Relaxed crystal structures

MgMo3S4 (P-1), relaxed in r2SCAN+rVV10:
{"group": "P-1", "cell": {"a": 6.665, "b": 6.589, "c": 6.55, "alpha": 98.16, "beta": 90.82, "gamma": 100}, "sites": [["Mg", "2i", 0.1017, 0.2904, -0.0176], ["Mo", "2i", 0.2346, 0.0311, 0.4161], ["Mo", "2i", 0.3962, 0.7269, 0.5409], ["Mo", "2i", 0.4556, 0.096, 0.7702], ["S", "2i", 0.1123, 0.8757, 0.7321], ["S", "2i", 0.2107, 0.6716, 0.2023], ["S", "2i", 0.2872, 0.3622, 0.6366], ["S", "2i", 0.4019, 0.2075, 0.1444]]}

Ca3MgTe4 (Cmmm), relaxed in HSEsol:
{"group": "Cmmm", "cell": {"a": 8.787, "b": 12.437, "c": 4.392}, "sites": [["Ca", "2a", 0, 0, 0], ["Ca", "4f", 0.25, 0.25, 0.5], ["Mg", "2b", 0.5, 0, 0], ["Te", "4h", 0.2637, 0, 0.5], ["Te", "4i", 0, 0.2559, 0]]}
